Relaxed surfaces of Nd2IrCu (P21/m)

Miller indices refer to the conventional cell with roughly a = 5.8 Å, b = 4.4 Å, c = 7.9 Å, beta = 110.5°. A slab's termination, or an adsorbate's site, needn't be the most stable one. Unless it was free, the lattice is the bulk crystal's, which may come from another functional.

A (001) slab (2 Cu, 2 Ir and 4 Nd atoms), relaxed in RPBE:
8
Lattice="4.4522 0 0 0 5.8357 0 0 0 21.8834" pbc="T T F"
Nd 3.339 1.129 7.9
Cu 3.339 4.193 8.818
Ir 1.113 0.003 9.328
Nd 1.113 2.826 10.454
Nd 3.339 5.822 11.43
Ir 3.339 2.809 12.555
Cu 1.113 4.454 13.066
Nd 1.113 1.683 13.983

A (001) slab with CO added as an adsorbate (1 C, 4 Cu, 4 Ir, 8 Nd and 1 O atoms), relaxed in RPBE with the first 8 atoms held:
18
Lattice="4.4522 5.8357 0 -4.4522 5.8357 0 0 0 21.8834" pbc="T T F"
Nd -1.113 6.965 6.65
Nd 3.339 6.965 6.65
Cu -1.113 4.193 7.568
Cu -1.113 10.029 7.568
Ir -3.339 5.839 8.078
Ir 1.113 5.839 8.078
Nd 1.113 2.826 9.204
Nd 1.113 8.662 9.204
Nd 3.353 5.834 10.13
Nd -1.105 5.812 10.167
Ir -1.078 2.822 11.295
Ir -1.11 8.892 11.721
Cu -3.206 4.381 11.821
Cu 0.939 4.41 11.855
Nd 1.005 1.601 12.774
C 2.735 4.59 12.76
Nd 1.237 7.391 12.819
O 2.954 5.459 13.643

A (001) slab with CO added as an adsorbate (1 C, 4 Cu, 4 Ir, 8 Nd and 1 O atoms), relaxed in RPBE with the first 8 atoms held:
18
Lattice="4.4522 5.8357 0 -4.4522 5.8357 0 0 0 21.8834" pbc="T T F"
Nd -1.113 6.965 6.65
Nd 3.339 6.965 6.65
Cu -1.113 4.193 7.568
Cu -1.113 10.029 7.568
Ir -3.339 5.839 8.078
Ir 1.113 5.839 8.078
Nd 1.113 2.826 9.204
Nd 1.113 8.662 9.204
Nd 3.402 5.807 10.104
Nd -1.05 5.816 10.221
Ir -1.035 2.855 11.288
Ir -0.979 8.649 11.604
Cu -3.27 4.387 11.804
Cu 1.224 4.378 11.775
Nd 1.027 1.576 12.814
Nd 1.411 7.35 12.821
C -1.084 8.258 13.515
O -0.264 8.114 14.452

A (001) slab with CO added as an adsorbate (1 C, 4 Cu, 4 Ir, 8 Nd and 1 O atoms), relaxed in RPBE with the first 8 atoms held:
18
Lattice="4.4522 5.8357 0 -4.4522 5.8357 0 0 0 21.8834" pbc="T T F"
Nd -1.113 6.965 6.65
Nd 3.339 6.965 6.65
Cu -1.113 4.193 7.568
Cu -1.113 10.029 7.568
Ir -3.339 5.839 8.078
Ir 1.113 5.839 8.078
Nd 1.113 2.826 9.204
Nd 1.113 8.662 9.204
Nd 3.339 5.816 10.15
Nd -1.113 5.809 10.169
Ir -1.113 2.804 11.326
Cu -3.204 4.441 11.818
Cu 0.978 4.441 11.818
Ir -1.113 8.883 11.844
Nd 1.016 1.607 12.807
Nd 1.21 7.443 12.807
C -1.113 9.935 13.377
O 3.339 4.765 14.374

A (001) slab (4 Cu, 4 Ir and 8 Nd atoms), relaxed in RPBE with the first 8 atoms held:
16
Lattice="4.4522 5.8357 0 -4.4522 5.8357 0 0 0 21.8834" pbc="T T F"
Nd -1.113 6.965 6.65
Nd 3.339 6.965 6.65
Cu -1.113 4.193 7.568
Cu -1.113 10.029 7.568
Ir -3.339 5.839 8.078
Ir 1.113 5.839 8.078
Nd 1.113 2.826 9.204
Nd 1.113 8.662 9.204
Nd -1.112 5.828 10.176
Nd 3.34 5.827 10.178
Ir -1.111 2.815 11.307
Ir -1.112 8.649 11.311
Cu -3.338 4.456 11.81
Cu 1.113 4.456 11.81
Nd 1.115 1.684 12.74
Nd 1.115 7.52 12.74

A (001) slab with H added as an adsorbate (4 Cu, 1 H, 4 Ir and 8 Nd atoms), relaxed in RPBE with the first 8 atoms held:
17
Lattice="4.4522 5.8357 0 -4.4522 5.8357 0 0 0 21.8834" pbc="T T F"
Nd -1.113 6.965 6.65
Nd 3.339 6.965 6.65
Cu -1.113 4.193 7.568
Cu -1.113 10.029 7.568
Ir -3.339 5.839 8.078
Ir 1.113 5.839 8.078
Nd 1.113 2.826 9.204
Nd 1.113 8.662 9.204
Nd 3.339 5.78 10.147
Nd -1.113 5.835 10.2
Ir -1.113 2.844 11.323
Ir -1.113 8.622 11.436
Cu -3.326 4.426 11.828
Cu 1.1 4.426 11.828
Nd 1.033 1.62 12.756
Nd 1.193 7.456 12.756
H -1.113 8.341 13.135

A (001) slab with H added as an adsorbate (4 Cu, 1 H, 4 Ir and 8 Nd atoms), relaxed in RPBE with the first 8 atoms held:
17
Lattice="4.4522 5.8357 0 -4.4522 5.8357 0 0 0 21.8834" pbc="T T F"
Nd -1.113 6.965 6.65
Nd 3.339 6.965 6.65
Cu -1.113 4.193 7.568
Cu -1.113 10.029 7.568
Ir -3.339 5.839 8.078
Ir 1.113 5.839 8.078
Nd 1.113 2.826 9.204
Nd 1.113 8.662 9.204
Nd -1.034 5.848 10.21
Nd 3.259 5.852 10.206
Ir -1.093 2.86 11.33
Ir -1.137 8.686 11.331
H 1.114 5.97 11.449
Cu -3.349 4.524 11.675
Cu 1.119 4.366 11.905
Nd 1.107 1.63 12.731
Nd 1.115 7.72 12.813

A (001) slab with H added as an adsorbate (4 Cu, 1 H, 4 Ir and 8 Nd atoms), relaxed in RPBE with the first 8 atoms held:
17
Lattice="4.4522 5.8357 0 -4.4522 5.8357 0 0 0 21.8834" pbc="T T F"
Nd -1.113 6.965 6.65
Nd 3.339 6.965 6.65
Cu -1.113 4.193 7.568
Cu -1.113 10.029 7.568
Ir -3.339 5.839 8.078
Ir 1.113 5.839 8.078
Nd 1.113 2.826 9.204
Nd 1.113 8.662 9.204
Nd 3.338 5.802 10.129
Nd -1.113 5.904 10.217
Ir -1.113 2.877 11.216
Ir -1.113 8.702 11.288
Cu -3.37 4.464 11.801
Cu 1.144 4.462 11.802
Nd 0.836 1.698 12.845
Nd 1.384 7.535 12.842
H 3.336 7.286 14.178

A (001) slab with H added as an adsorbate (4 Cu, 1 H, 4 Ir and 8 Nd atoms), relaxed in RPBE with the first 8 atoms held:
17
Lattice="4.4522 5.8357 0 -4.4522 5.8357 0 0 0 21.8834" pbc="T T F"
Nd -1.113 6.965 6.65
Nd 3.339 6.965 6.65
Cu -1.113 4.193 7.568
Cu -1.113 10.029 7.568
Ir -3.339 5.839 8.078
Ir 1.113 5.839 8.078
Nd 1.113 2.826 9.204
Nd 1.113 8.662 9.204
Nd -1.091 5.836 10.166
Nd 3.317 5.836 10.166
Ir -1.158 2.825 11.285
Ir -1.068 8.661 11.285
Cu 1.113 4.426 11.779
Cu -3.339 4.453 11.778
Nd 1.113 7.553 12.775
Nd 1.113 1.651 12.86
H 1.113 1.848 14.979
